Relaxed point defects in CsYCdSe3 (Cmcm)

Each is one defect in a periodic cell, named by the atoms that it adds and removes. Nearby atoms may have rearranged, and its site needn't be the most stable one. Unless it was free, the lattice is the bulk crystal's, which may come from another functional.

Se in place of one Cs atom (Cd8Cs7Se25Y8, charge -2, atomic moments summing to 0.7 μB), relaxed in r2SCAN+rVV10:
48
Lattice="6.3719 7.9078 0 4.2479 0 11.0932 10.6198 -7.9078 0" pbc="T T T"
Y 10.583 -7.805 0.029
Y 12.719 0.041 0.016
Y 4.337 -0.449 0.16
Se 8.166 5.983 0.411
Se 10.678 -1.925 0.476
Se 14.817 -1.87 0.498
Se 4.791 -2.77 1.827
Cs 12.762 -4.079 2.745
Cs 8.25 -4.034 2.709
Se 10.634 -6.977 2.802
Cd 2.221 -0.853 2.756
Cd 10.605 -0.729 2.776
Cd 14.829 -0.642 2.784
Se 8.36 0.701 2.795
Se 4.241 0.937 2.829
Se 12.667 0.959 2.781
Cs 6.571 3.771 2.826
Cd 6.235 -0.927 2.958
Se 10.618 -1.946 5.058
Se 14.86 -1.915 5.054
Se 8.466 6.018 5.137
Se 6.373 -1.891 5.383
Y 12.712 0.02 5.541
Y 16.99 0.004 5.525
Y 4.235 0.007 5.589
Y 8.47 -0.033 5.622
Se 12.736 -5.957 6.049
Se 14.849 1.934 5.985
Se 6.369 1.939 6.118
Se 10.583 1.887 6.112
Cs 10.587 -3.883 8.097
Se 12.807 -0.923 8.257
Se 16.981 -0.936 8.318
Cd 14.885 0.728 8.287
Cd 19.074 0.71 8.331
Cs 14.872 -3.853 8.406
Se 8.478 -1.017 8.375
Cd 6.393 0.645 8.388
Cd 10.603 0.607 8.389
Cs 8.507 4.035 8.424
Cs 12.665 4.017 8.426
Se 10.565 7.014 8.364
Se 12.688 -5.927 10.597
Se 14.892 1.962 10.566
Se 6.47 1.826 10.683
Se 10.558 1.784 10.697
Se 11.025 -2.041 11.027
Y 12.8 0.043 11.085

Se in place of one Y atom (Cd8Cs8Se25Y7, charge +1), relaxed in r2SCAN+rVV10:
48
Lattice="6.3719 7.9078 0 4.2479 0 11.0932 10.6198 -7.9078 0" pbc="T T T"
Se 15.009 -1.833 0.407
Se 8.355 6.089 0.436
Se 6.343 -1.928 0.496
Se 10.644 -1.922 0.474
Se 10.619 -6.982 2.572
Cs 8.494 -4.059 2.768
Cs 12.735 -4.064 2.81
Cd 2.138 -0.677 2.778
Cd 6.371 -0.706 2.794
Cd 10.613 -0.696 2.769
Cd 14.861 -0.692 2.755
Se 4.258 0.948 2.783
Se 8.49 0.926 2.768
Se 12.741 0.927 2.753
Cs 10.624 3.83 2.824
Cs 6.391 3.851 2.775
Se 14.868 -1.939 5.029
Se 6.348 -1.892 5.111
Se 10.614 -1.919 5.056
Se 8.533 6.006 5.071
Y 12.741 -0.007 5.533
Y 4.261 0.06 5.526
Y 16.984 -0.064 5.565
Y 8.502 0.007 5.551
Se 12.707 -6.008 6.011
Se 10.631 1.918 6.028
Se 14.899 1.89 5.97
Se 6.376 1.94 6.055
Cs 14.853 -3.852 8.308
Cs 10.619 -3.828 8.259
Se 8.502 -0.924 8.333
Se 12.755 -0.926 8.315
Se 16.987 -0.946 8.303
Cd 6.383 0.696 8.33
Cd 10.631 0.697 8.316
Cd 14.872 0.708 8.29
Cd 19.108 0.681 8.307
Cs 8.513 4.068 8.272
Cs 12.748 4.063 8.314
Se 10.626 6.988 8.5
Se 12.885 -6.077 10.644
Se 10.601 1.927 10.609
Se 14.9 1.928 10.588
Se 6.239 1.839 10.675
Se 14.868 -7.904 11.092
Y 8.515 0.001 11.09
Y 12.744 0.001 11.089
Y 16.979 0.006 11.089

Se in place of one Y atom (Cd8Cs8Se25Y7, charge -1), relaxed in r2SCAN+rVV10:
48
Lattice="6.3719 7.9078 0 4.2479 0 11.0932 10.6198 -7.9078 0" pbc="T T T"
Y 12.81 0.015 0.043
Se 6.34 -1.915 0.428
Se 8.346 6.096 0.433
Se 10.65 -1.903 0.509
Se 15.034 -1.788 0.528
Cs 8.467 -4.003 2.722
Cd 6.354 -0.632 2.694
Cd 1.901 -0.46 2.681
Se 4.215 0.97 2.666
Se 8.5 0.969 2.741
Cs 12.824 -3.978 2.835
Cd 10.637 -0.649 2.787
Cd 15.055 -0.467 2.798
Se 12.757 0.978 2.809
Cs 6.361 3.877 2.788
Cs 10.579 3.906 2.774
Se 10.614 -6.63 3.188
Se 6.417 -1.926 4.923
Se 8.429 6.012 4.89
Se 10.632 -1.913 5.057
Se 14.879 -1.865 5.052
Y 4.215 -0.032 5.437
Y 8.475 -0.008 5.523
Y 12.769 0.009 5.559
Y 17.028 0.035 5.646
Se 6.361 1.863 6.034
Se 10.612 1.912 6.027
Se 12.817 -6.008 6.194
Se 14.825 1.929 6.16
Se 10.626 6.633 7.893
Cs 8.421 3.98 8.246
Cs 10.663 -3.904 8.307
Cs 14.883 -3.873 8.304
Se 8.486 -0.975 8.274
Se 12.745 -0.969 8.341
Cd 6.183 0.466 8.293
Cd 10.607 0.649 8.297
Se 17.029 -0.968 8.418
Cd 19.342 0.466 8.402
Cd 14.89 0.633 8.388
Cs 12.776 4.003 8.361
Se 12.896 -6.089 10.649
Se 6.224 1.797 10.553
Se 10.599 1.907 10.573
Se 14.905 1.914 10.656
Y 8.436 -0.007 11.038
Y 12.745 0 11.087
Se 10.618 7.904 11.089

Se in place of one Y atom (Cd8Cs8Se25Y7, charge -3), loosely relaxed in r2SCAN+rVV10:
48
Lattice="6.3719 7.9078 0 4.2479 0 11.0932 10.6198 -7.9078 0" pbc="T T T"
Se 13.706 -2.688 0.368
Se 6.453 -1.843 0.433
Se 15.668 -1.351 0.375
Se 10.458 -1.874 0.482
Se 8.822 5.858 0.51
Cd 2.01 -0.512 2.514
Cs 8.504 -4.047 2.594
Cs 6.384 3.944 2.576
Cd 10.645 -0.655 2.743
Cd 6.412 -0.587 2.704
Cd 15.136 -0.443 2.746
Se 4.297 1.016 2.721
Se 12.803 0.923 2.755
Se 8.551 1.042 2.759
Cs 10.75 3.894 2.752
Se 10.742 -6.659 2.974
Cs 12.837 -4.051 3.348
Se 8.511 6.075 4.86
Se 6.479 -1.89 4.954
Se 14.987 -1.786 5.023
Se 10.648 -1.829 5.061
Y 4.282 -0.003 5.494
Y 8.499 0.081 5.536
Y 12.833 0.067 5.517
Y 17.14 0.121 5.553
Se 10.687 1.978 6.001
Se 6.393 1.913 6.066
Se 14.884 2.007 6.062
Se 12.898 -5.984 6.259
Se 10.662 6.789 8.065
Se 8.552 -0.911 8.24
Cs 8.485 4.051 8.213
Cs 10.621 -3.803 8.259
Se 12.804 -0.913 8.271
Se 17.065 -0.891 8.276
Cd 10.666 0.708 8.274
Cd 14.95 0.711 8.321
Cd 6.237 0.573 8.426
Cs 12.817 4.112 8.435
Cs 14.965 -3.873 8.591
Cd 19.389 0.613 8.592
Se 12.451 -5.735 10.536
Se 6.558 1.949 10.535
Se 10.684 1.978 10.533
Se 14.907 1.912 10.614
Y 8.473 0.033 11.044
Y 17.132 -0.053 11.074
Y 12.765 0.086 11.06

Se in place of one Y atom (Cd8Cs8Se25Y7, charge -5), loosely relaxed in r2SCAN+rVV10:
48
Lattice="6.3719 7.9078 0 4.2479 0 11.0932 10.6198 -7.9078 0" pbc="T T T"
Se 6.566 -1.853 0.449
Se 9.364 5.506 0.416
Se 13.818 -2.515 0.477
Se 10.36 -1.84 0.545
Se 6.23 6.833 0.624
Cd 1.769 -0.481 2.227
Cd 15.141 -0.548 2.425
Cs 6.316 3.953 2.438
Se 4.199 0.954 2.649
Cs 8.41 -3.974 2.659
Cd 6.367 -0.552 2.683
Se 12.799 0.937 2.744
Cd 10.62 -0.571 2.766
Se 8.495 1.102 2.755
Cs 10.775 3.877 2.927
Se 10.615 -6.389 3.193
Cs 12.885 -4.014 3.296
Se 8.436 6.162 4.704
Se 6.445 -1.837 4.943
Se 14.957 -1.7 4.929
Se 10.617 -1.791 5.058
Y 4.176 0.038 5.431
Y 8.457 0.13 5.517
Y 12.845 0.079 5.469
Y 17.085 0.191 5.506
Se 10.649 1.998 6.015
Se 6.34 1.927 6.093
Se 14.788 2.06 6.149
Se 12.88 -5.963 6.366
Se 10.623 6.717 7.957
Se 8.543 -0.945 8.154
Se 17 -0.927 8.248
Cd 10.65 0.667 8.242
Se 12.772 -0.961 8.252
Cd 14.899 0.67 8.329
Cs 10.584 -3.846 8.383
Cd 6.188 0.497 8.418
Cs 8.434 4.077 8.425
Cs 12.763 4.107 8.445
Cd 19.387 0.488 8.665
Cs 14.97 -3.936 8.807
Se 6.614 1.847 10.514
Se 10.652 1.939 10.492
Se 12.406 -5.888 10.606
Se 14.858 1.901 10.606
Y 8.51 -0.119 10.998
Y 12.742 0.112 11.043
Y 16.979 -0.158 11.057

Se in place of one Y atom (Cd8Cs8Se25Y7, charge -2, atomic moments summing to 0.6 μB), loosely relaxed in r2SCAN+rVV10:
48
Lattice="6.3719 7.9078 0 4.2479 0 11.0932 10.6198 -7.9078 0" pbc="T T T"
Y 4.315 0.024 0.004
Se 13.834 -3.224 0.106
Se 15.403 -1.393 0.305
Se 6.479 -1.854 0.476
Se 10.537 -1.886 0.536
Se 8.791 5.963 0.465
Cd 2.047 -0.493 2.543
Cs 6.393 3.988 2.548
Cs 8.491 -4.058 2.699
Cd 15.075 -0.501 2.745
Cs 10.723 3.912 2.72
Cd 10.614 -0.652 2.805
Cd 6.419 -0.589 2.751
Se 12.777 0.898 2.761
Se 4.317 1.038 2.752
Se 8.543 1.046 2.773
Se 10.695 -6.723 2.923
Cs 12.771 -4.033 3.259
Se 8.537 6.103 4.868
Se 6.46 -1.874 5
Se 14.973 -1.825 5.021
Se 10.632 -1.85 5.109
Y 4.287 0.036 5.541
Y 12.827 0.039 5.525
Y 17.108 0.123 5.529
Y 8.509 0.08 5.555
Se 6.413 1.964 6.046
Se 10.712 1.964 5.981
Se 14.88 1.998 6.062
Se 12.848 -5.948 6.229
Cs 8.598 4.135 7.916
Se 10.725 6.936 8.167
Cs 10.627 -3.813 8.349
Se 12.8 -0.923 8.298
Se 17.05 -0.908 8.273
Se 8.553 -0.846 8.288
Cd 10.692 0.74 8.277
Cd 14.929 0.708 8.31
Cd 6.324 0.732 8.421
Cs 12.822 4.153 8.416
Cd 19.326 0.65 8.534
Cs 14.938 -3.853 8.557
Se 10.712 1.988 10.543
Se 12.507 -5.859 10.633
Se 14.909 1.909 10.608
Se 6.593 2.04 10.654
Y 17.058 -0.086 11.042
Y 12.78 0.078 11.08

Se in place of one Y atom (Cd8Cs8Se25Y7, charge -4, atomic moments summing to 0.7 μB), loosely relaxed in r2SCAN+rVV10:
48
Lattice="6.3719 7.9078 0 4.2479 0 11.0932 10.6198 -7.9078 0" pbc="T T T"
Se 6.545 -1.838 0.441
Se 13.886 -2.267 0.521
Se 10.422 -1.839 0.479
Se 9.372 5.659 0.47
Se 6.281 6.125 0.6
Cd 15.176 -0.7 2.347
Cd 8.103 7.232 2.254
Cs 8.474 -4.004 2.634
Cd 6.371 -0.57 2.701
Cd 10.661 -0.612 2.739
Se 4.202 0.947 2.701
Se 12.803 0.953 2.733
Se 8.534 1.044 2.753
Se 10.594 -6.636 2.949
Cs 10.77 3.874 2.947
Cs 6.348 3.754 3.028
Cs 12.756 -4.081 3.121
Se 8.455 6.131 4.783
Se 14.907 -1.749 4.912
Se 6.447 -1.833 4.972
Se 10.624 -1.818 5.043
Y 12.82 0.084 5.446
Y 17.045 0.144 5.449
Y 4.19 0.049 5.454
Y 8.486 0.109 5.537
Se 10.651 2.005 6.024
Se 14.82 2.065 6.055
Se 12.807 -5.929 6.227
Se 6.367 1.923 6.152
Se 10.606 6.824 8.015
Se 8.542 -0.887 8.215
Se 12.772 -0.917 8.245
Se 16.964 -0.877 8.237
Cs 10.603 -3.805 8.339
Cd 10.658 0.725 8.28
Cd 14.868 0.743 8.278
Cd 6.206 0.558 8.489
Cd 19.286 0.574 8.525
Cs 8.489 4.141 8.523
Cs 12.731 4.183 8.463
Cs 14.93 -3.885 8.6
Se 12.503 -5.882 10.585
Se 6.552 1.931 10.604
Se 10.689 1.99 10.551
Se 14.811 1.997 10.559
Y 8.549 0.06 11.046
Y 12.748 0.106 11.046
Y 16.925 0.067 11.024

Se in place of one Cd atom (Cd7Cs8Se25Y8, charge +2), loosely relaxed in r2SCAN+rVV10:
48
Lattice="6.3719 7.9078 0 4.2479 0 11.0932 10.6198 -7.9078 0" pbc="T T T"
Se 6.367 -1.942 0.444
Se 14.866 -1.938 0.451
Se 8.498 5.975 0.48
Se 10.626 -1.815 0.847
Se 10.623 -6.978 2.786
Cs 8.472 -4.068 2.772
Cs 12.819 -4.131 2.761
Cd 6.248 -0.846 2.776
Cd 14.995 -0.824 2.769
Cd 2.122 -0.698 2.773
Se 10.62 -0.371 2.775
Se 4.254 0.908 2.762
Se 8.303 0.896 2.757
Se 12.918 0.898 2.791
Cs 6.37 3.848 2.759
Cs 10.581 3.807 2.777
Se 10.639 -1.818 4.696
Se 6.372 -1.962 5.093
Se 14.864 -1.92 5.098
Se 8.485 5.974 5.064
Y 4.218 -0.029 5.547
Y 17.023 -0.007 5.551
Y 8.36 0.058 5.589
Y 12.887 0.088 5.615
Se 12.732 -5.989 6.031
Se 6.333 1.933 6.016
Se 10.623 1.867 5.953
Se 14.918 1.965 6.091
Cs 14.88 -3.869 8.201
Se 8.497 -0.954 8.266
Se 12.746 -0.946 8.32
Cd 6.357 0.694 8.315
Cd 10.594 0.7 8.269
Cd 19.141 0.699 8.318
Cs 8.497 4.064 8.287
Cs 12.722 4.062 8.341
Se 10.62 6.968 8.319
Se 16.995 -0.938 8.373
Cd 14.889 0.703 8.375
Cs 10.609 -3.878 8.456
Se 12.805 -5.951 10.611
Se 6.377 1.92 10.595
Se 10.577 1.942 10.561
Se 14.866 1.868 10.696
Y 12.601 0.072 11.033
Y 17.137 0.07 11.047
Y 4.287 -0.017 11.088
Y 8.462 -0.011 11.084

Cs in place of one Se atom (Cd8Cs9Se23Y8, charge +1), relaxed in r2SCAN+rVV10:
48
Lattice="6.3719 7.9078 0 4.2479 0 11.0932 10.6198 -7.9078 0" pbc="T T T"
Y 4.273 -0.07 0.04
Y 6.384 7.853 0.023
Y 8.405 0.267 0.131
Y 12.798 0.296 0.126
Se 6.519 -1.883 0.539
Se 14.713 -1.841 0.502
Se 8.48 5.966 0.524
Cd 10.632 -0.778 2.341
Cd 14.829 -0.513 2.734
Cs 6.339 3.859 2.748
Se 10.646 -6.912 2.78
Cd 2.096 -0.7 2.816
Cd 6.429 -0.667 2.843
Se 4.245 0.884 2.807
Cs 10.608 3.887 2.835
Se 8.491 1.023 2.871
Se 12.725 1.085 2.867
Cs 12.863 -4.085 3.026
Cs 8.454 -4.05 3.081
Se 10.679 -1.829 4.932
Se 14.851 -1.831 4.952
Se 6.396 -1.941 5.113
Se 8.441 5.957 5.099
Y 8.571 -0.015 5.54
Y 12.71 0.054 5.549
Y 4.255 -0.095 5.557
Y 16.949 -0.015 5.576
Se 12.696 -6.092 6.047
Se 6.392 1.84 6
Se 10.634 1.931 6.13
Se 14.879 1.922 6.102
Cs 14.853 -3.922 7.484
Cs 10.6 -3.8 8.256
Cd 6.388 0.679 8.316
Cs 8.498 4.051 8.312
Cs 12.739 4.079 8.344
Se 8.513 -0.948 8.36
Cd 10.655 0.642 8.383
Cd 19.086 0.604 8.351
Cd 14.852 0.717 8.386
Se 10.623 6.953 8.359
Se 12.807 -0.966 8.491
Se 16.916 -0.966 8.479
Se 12.804 -5.928 10.578
Se 6.412 1.853 10.641
Se 10.54 1.98 10.633
Se 14.864 2.02 10.641
Cs 14.956 -3.319 10.903

Cs in place of one Se atom (Cd8Cs9Se23Y8, charge +3), loosely relaxed in r2SCAN+rVV10:
48
Lattice="6.3719 7.9078 0 4.2479 0 11.0932 10.6198 -7.9078 0" pbc="T T T"
Y 4.175 -0.014 0.011
Cs 10.818 -2.92 0.147
Se 6.442 -1.906 0.454
Se 14.742 -1.797 0.455
Se 8.469 5.989 0.488
Cs 6.351 3.89 2.73
Se 10.642 -6.89 2.777
Cd 6.317 -0.831 2.808
Cd 2.098 -0.671 2.787
Cd 14.937 -0.638 2.76
Se 4.271 0.879 2.764
Se 8.337 0.944 2.751
Se 12.863 1.056 2.779
Cs 10.553 3.891 2.767
Cs 12.955 -4.131 3.062
Cd 10.625 -0.106 3.11
Cs 8.464 -4.063 3.193
Se 10.681 -1.906 4.947
Se 14.902 -1.852 5.023
Se 6.33 -2.002 5.106
Se 8.447 5.986 5.059
Y 4.236 -0.069 5.535
Y 8.408 -0.082 5.609
Y 17.006 0.018 5.567
Y 12.819 -0.001 5.663
Se 10.607 1.829 5.929
Se 6.378 1.862 5.948
Se 12.729 -6.023 6.017
Se 14.877 1.913 6.163
Cs 14.915 -3.907 7.678
Cs 8.484 4.101 8.157
Cs 10.583 -3.806 8.258
Se 8.451 -0.947 8.332
Cd 10.55 0.681 8.253
Cd 19.183 0.683 8.296
Cd 6.358 0.753 8.295
Cs 12.703 4.06 8.308
Se 10.648 6.979 8.341
Se 12.739 -0.942 8.443
Cd 14.879 0.68 8.433
Se 17.015 -0.9 8.479
Se 12.964 -5.742 10.493
Se 10.411 2.073 10.488
Se 6.385 1.984 10.595
Se 14.837 1.67 10.837
Y 4.331 0.013 11.09
Y 12.365 0.311 11.068
Y 17.339 0.428 11.082

Cs in place of one Se atom (Cd8Cs9Se23Y8, charge -1), loosely relaxed in r2SCAN+rVV10:
48
Lattice="6.3719 7.9078 0 4.2479 0 11.0932 10.6198 -7.9078 0" pbc="T T T"
Y 4.225 -0.17 0.015
Y 12.785 -0.104 0.065
Se 10.584 -1.937 0.382
Se 8.603 5.784 0.436
Se 6.411 -2.015 0.554
Se 14.837 -1.983 0.664
Cs 10.732 -4.989 1.733
Cd 10.552 -0.858 2.747
Cd 1.638 -0.441 2.678
Se 4.205 0.869 2.722
Cs 6.486 3.843 2.748
Cd 6.328 -0.693 2.799
Cd 15.361 -0.087 2.827
Se 12.606 0.793 2.789
Se 8.488 0.868 2.774
Cs 10.514 3.821 2.754
Cs 7.9 -4.124 3.347
Cs 13.424 -3.873 3.336
Se 8.522 5.975 5.003
Se 10.603 -2.04 5.057
Se 6.303 -1.872 5.139
Se 14.953 -1.823 5.196
Y 17.013 -0.002 5.443
Y 12.785 -0.054 5.521
Y 4.161 -0.041 5.453
Y 8.508 -0.028 5.539
Se 12.722 -5.98 6.048
Se 6.363 1.88 5.981
Se 10.634 1.869 6.021
Se 14.862 1.905 6.177
Cs 14.89 -3.884 8.231
Cd 6.357 0.54 8.21
Se 8.526 -1.032 8.273
Se 12.712 -1.003 8.329
Se 17.006 -0.987 8.315
Cd 10.609 0.639 8.31
Cd 19.126 0.572 8.281
Cs 8.446 4.008 8.272
Se 10.606 6.847 8.264
Cs 10.623 -3.93 8.439
Cd 14.871 0.583 8.396
Cs 12.738 3.974 8.396
Se 6.405 1.737 10.485
Se 12.789 -6.13 10.571
Se 10.58 1.83 10.614
Se 14.881 1.849 10.667
Y 12.715 -0.033 11.09
Y 10.653 7.556 11.079

Cs in place of one Se atom (Cd8Cs9Se23Y8, charge +2, atomic moments summing to 0.4 μB), relaxed in r2SCAN+rVV10:
48
Lattice="6.3719 7.9078 0 4.2479 0 11.0932 10.6198 -7.9078 0" pbc="T T T"
Y 4.228 -0.05 0.025
Y 0.043 -0.015 0.013
Y 8.283 0.317 0.056
Y 12.942 0.421 0.062
Se 6.502 -1.869 0.502
Se 14.7 -1.788 0.485
Se 8.469 5.983 0.511
Cd 10.633 -0.568 2.615
Cs 6.342 3.878 2.743
Se 10.639 -6.889 2.777
Cd 2.09 -0.678 2.805
Cd 6.385 -0.714 2.829
Cd 14.864 -0.548 2.757
Se 4.252 0.889 2.784
Se 8.462 0.991 2.82
Se 12.745 1.075 2.837
Cs 10.581 3.897 2.834
Cs 8.438 -4.055 3.107
Cs 12.917 -4.111 3.086
Se 10.675 -1.855 4.947
Se 14.861 -1.823 4.996
Se 6.38 -1.943 5.11
Se 8.436 5.985 5.086
Y 4.245 -0.073 5.546
Y 8.523 -0.016 5.564
Y 16.967 0.018 5.573
Y 12.735 0.056 5.594
Se 12.71 -6.048 6.04
Se 6.386 1.863 5.97
Se 10.621 1.921 6.073
Se 14.867 1.94 6.105
Cs 14.869 -3.904 7.584
Cs 8.49 4.089 8.245
Cs 10.59 -3.789 8.262
Se 8.492 -0.941 8.342
Cd 6.379 0.712 8.295
Cd 10.605 0.675 8.341
Cd 19.132 0.654 8.331
Cs 12.727 4.088 8.328
Cd 14.855 0.73 8.388
Se 10.631 6.976 8.353
Se 12.777 -0.931 8.471
Se 16.951 -0.902 8.498
Se 12.891 -5.814 10.538
Se 6.405 1.904 10.613
Se 10.483 2.025 10.589
Se 14.847 1.941 10.694
Cs 15.073 -3.174 11.025

Cs in place of one Y atom (Cd8Cs9Se24Y7, charge -2), relaxed in r2SCAN+rVV10:
48
Lattice="6.3719 7.9078 0 4.2479 0 11.0932 10.6198 -7.9078 0" pbc="T T T"
Y 12.718 -0.008 0.029
Se 6.439 -1.909 0.456
Se 10.538 -1.926 0.502
Se 8.92 5.787 0.628
Se 14.453 -2.133 0.661
Cs 8.49 -4.099 2.675
Cd 2.104 -0.647 2.718
Cd 6.376 -0.646 2.717
Se 4.265 1.005 2.705
Cs 6.384 3.909 2.675
Cd 10.615 -0.671 2.764
Cd 14.875 -0.732 2.789
Se 12.74 0.939 2.825
Se 8.509 0.987 2.764
Cs 12.648 -4.135 2.877
Cs 10.715 3.831 2.881
Se 10.576 -6.958 3.062
Se 6.414 -1.892 4.989
Se 10.598 -1.916 5.04
Se 8.509 6 5.009
Se 14.838 -1.955 5.123
Y 4.247 0.062 5.448
Y 8.489 0.031 5.522
Y 16.996 -0.053 5.63
Y 12.756 -0.026 5.561
Se 10.646 1.92 6.045
Se 6.405 1.96 5.965
Se 12.734 -5.992 6.072
Se 14.831 1.899 6.093
Se 10.666 6.954 8.008
Cs 10.532 -3.826 8.215
Cs 8.583 4.129 8.212
Se 12.737 -0.979 8.319
Se 8.504 -0.936 8.257
Cd 6.362 0.729 8.295
Cd 10.628 0.675 8.321
Cs 14.863 -3.905 8.417
Se 16.982 -0.997 8.377
Cd 14.87 0.653 8.364
Cd 19.146 0.651 8.361
Cs 12.757 4.102 8.403
Se 6.773 2.126 10.427
Se 12.343 -5.799 10.462
Se 10.703 1.933 10.581
Se 14.81 1.917 10.625
Y 8.523 0.011 11.054
Y 12.747 0.006 11.088
Cs 10.624 7.886 11.084

Cs in place of one Y atom (Cd8Cs9Se24Y7, charge -1, atomic moments summing to 0.7 μB), relaxed in r2SCAN+rVV10:
48
Lattice="6.3719 7.9078 0 4.2479 0 11.0932 10.6198 -7.9078 0" pbc="T T T"
Y 12.675 -0.013 0.031
Se 6.433 -1.93 0.463
Se 10.535 -1.95 0.507
Se 14.451 -2.13 0.648
Se 8.933 5.804 0.613
Cs 8.485 -4.11 2.739
Cd 6.382 -0.654 2.732
Cd 2.117 -0.639 2.726
Se 4.278 1.001 2.696
Se 8.509 0.978 2.75
Cs 6.389 3.908 2.724
Cd 10.607 -0.681 2.775
Cd 14.864 -0.73 2.795
Se 12.729 0.93 2.814
Cs 12.662 -4.139 2.921
Cs 10.705 3.827 2.92
Se 10.577 -6.97 3.055
Se 6.414 -1.891 5
Se 10.597 -1.911 5.049
Se 8.516 6.002 5.009
Se 14.836 -1.957 5.121
Y 4.251 0.065 5.449
Y 8.489 0.032 5.524
Y 16.994 -0.059 5.63
Y 12.755 -0.027 5.56
Se 10.647 1.916 6.036
Se 6.408 1.962 5.965
Se 12.728 -5.997 6.075
Se 14.831 1.897 6.08
Se 10.666 6.966 8.018
Cs 10.544 -3.824 8.173
Cs 8.573 4.137 8.167
Se 12.737 -0.971 8.334
Se 8.515 -0.926 8.269
Cd 6.374 0.729 8.289
Cd 10.636 0.685 8.31
Cd 14.864 0.66 8.349
Cs 12.761 4.111 8.339
Cs 14.855 -3.904 8.367
Se 16.967 -0.995 8.386
Cd 19.132 0.641 8.355
Se 6.773 2.122 10.442
Se 12.331 -5.81 10.475
Se 14.814 1.934 10.619
Se 10.706 1.959 10.575
Y 8.57 0.022 11.05
Y 12.745 0.006 11.088
Cs 10.621 7.884 11.087

Cs in place of one Cd atom (Cd7Cs9Se24Y8, charge -1), loosely relaxed in r2SCAN+rVV10:
48
Lattice="6.3719 7.9078 0 4.2479 0 11.0932 10.6198 -7.9078 0" pbc="T T T"
Y 4.323 0.122 0.012
Y 8.66 0.078 0.025
Se 15.048 -1.941 0.432
Se 8.542 6.12 0.516
Se 6.418 -1.83 0.562
Cs 13.667 3.017 2.54
Se 10.54 -6.782 2.737
Cd 14.912 -0.705 2.743
Cs 12.968 -3.969 2.758
Cd 2.088 -0.481 2.767
Cd 6.445 -0.508 2.801
Se 12.365 0.009 2.759
Se 8.691 0.847 2.806
Se 4.284 1.057 2.792
Cs 6.484 3.838 2.753
Cs 10.33 3.98 2.843
Cs 9.658 -2.579 2.869
Se 6.429 -1.859 5.036
Se 8.524 6.127 5.021
Se 15.029 -1.897 5.055
Y 4.324 0.081 5.541
Y 16.999 0.132 5.518
Y 12.728 -0.077 5.555
Y 8.624 0.091 5.572
Se 10.653 -1.813 5.722
Se 12.803 -5.895 5.98
Se 6.446 2.001 6.03
Se 10.708 2.049 6.004
Se 14.861 1.985 5.983
Cs 14.874 -3.779 8.116
Se 17.076 -0.853 8.201
Cd 12.791 -7.146 8.258
Se 4.321 -0.846 8.3
Cd 10.689 0.796 8.294
Cd 14.971 0.825 8.337
Cs 8.556 4.147 8.323
Cs 12.851 4.161 8.283
Se 8.506 -0.775 8.403
Se 12.835 -0.744 8.361
Cd 6.407 0.837 8.352
Cs 10.719 -3.743 8.588
Se 12.753 -6.019 10.589
Se 10.725 2.007 10.616
Se 6.409 2.036 10.653
Se 15.044 1.997 10.679
Se 14.891 -1.917 11.033
Y 14.905 -7.82 11.073
Y 16.97 -0.202 11.059

Y in place of one Se atom (Cd8Cs8Se23Y9, charge +1), loosely relaxed in r2SCAN+rVV10:
48
Lattice="6.3719 7.9078 0 4.2479 0 11.0932 10.6198 -7.9078 0" pbc="T T T"
Y 12.838 0.224 0.095
Se 14.926 -1.782 0.44
Se 8.551 6.142 0.424
Y 10.613 -4.22 0.524
Se 6.442 -1.919 0.465
Se 10.655 -6.56 2.545
Cd 10.283 -1.791 2.57
Cs 6.573 3.864 2.643
Cd 2.152 -0.447 2.657
Cd 14.912 -0.411 2.67
Se 8.762 0.67 2.679
Se 4.353 1.052 2.676
Cs 10.55 3.834 2.666
Cd 6.467 -0.645 2.751
Se 12.502 0.657 2.762
Cs 13.169 -3.877 3.208
Cs 7.892 -4.239 3.368
Se 15.121 -1.648 4.932
Se 8.424 6.241 4.948
Se 6.309 -1.764 5.108
Se 10.668 -1.882 5.281
Y 17.032 0.395 5.283
Y 8.622 0.04 5.466
Y 4.251 0.151 5.452
Y 12.737 0.036 5.558
Se 6.468 2.011 5.894
Se 10.667 2.029 5.991
Se 12.773 -5.876 6.061
Se 14.881 1.939 6.213
Cs 14.909 -3.726 7.591
Se 12.892 -0.836 8.244
Cd 18.521 0.466 8.2
Cd 6.324 0.831 8.2
Se 10.484 7.182 8.221
Cs 10.61 -3.699 8.349
Se 8.466 -0.744 8.319
Cd 15.558 0.452 8.328
Cd 10.731 0.74 8.253
Cs 12.793 4.128 8.321
Cs 8.485 4.212 8.256
Se 12.87 -5.78 10.486
Se 15.4 -1.877 10.452
Se 14.966 1.936 10.503
Se 10.791 1.911 10.588
Se 6.357 2.1 10.566
Y 4.279 -0.05 10.918
Y 12.929 -0.061 10.984
Y 8.686 0.04 11.051

Y in place of one Se atom (Cd8Cs8Se23Y9, charge +3), relaxed in r2SCAN+rVV10:
48
Lattice="6.3719 7.9078 0 4.2479 0 11.0932 10.6198 -7.9078 0" pbc="T T T"
Y 4.299 -0.167 0.035
Y 8.397 -0.069 0.025
Y 12.747 -0.222 0.163
Se 6.359 -2.023 0.584
Se 8.519 5.934 0.62
Se 10.629 -2.244 0.659
Se 14.88 -2.041 0.675
Y 10.655 -5.004 0.794
Cd 1.53 -0.279 2.69
Cd 15.49 -0.299 2.719
Se 4.068 0.951 2.677
Cd 6.27 -0.662 2.815
Se 8.523 0.806 2.774
Se 12.888 0.812 2.802
Cs 6.463 3.753 2.785
Cs 10.562 3.797 2.847
Cd 10.676 -0.737 2.906
Cs 13.077 -3.868 3.29
Cs 8.206 -3.992 3.379
Se 15.009 -1.755 4.946
Se 8.387 6.137 4.868
Se 6.274 -1.856 5.12
Se 10.654 -1.955 5.182
Y 4.144 0.035 5.373
Y 8.503 -0.011 5.56
Y 12.8 -0.001 5.61
Y 17.005 -0.035 5.813
Se 6.336 1.91 5.963
Se 10.652 1.879 6.039
Se 12.68 -5.949 6.1
Se 14.915 1.896 6.201
Cs 14.901 -3.769 7.891
Cd 6.298 0.561 8.148
Se 10.569 6.834 8.134
Cs 8.481 3.949 8.172
Se 8.453 -0.947 8.348
Cd 10.628 0.639 8.319
Cd 19.175 0.638 8.308
Se 12.752 -1.014 8.375
Cs 12.77 3.968 8.416
Cs 10.566 -3.869 8.482
Se 17.065 -0.992 8.469
Cd 14.87 0.606 8.459
Se 6.251 1.789 10.541
Se 10.592 1.814 10.644
Se 12.814 -6.143 10.71
Se 14.925 1.676 10.802
Y 10.621 7.341 10.835
